Relaxed crystal structures

IrO2 (I4/m), relaxed in r2SCAN:
{"group": "I4/m", "cell": {"a": 10.066, "c": 3.158}, "sites": [["Ir", "8h", 0.3512, 0.1648, 0], ["O", "8h", 0.1573, 0.2085, 0], ["O", "8h", 0.5447, 0.1545, 0]]}
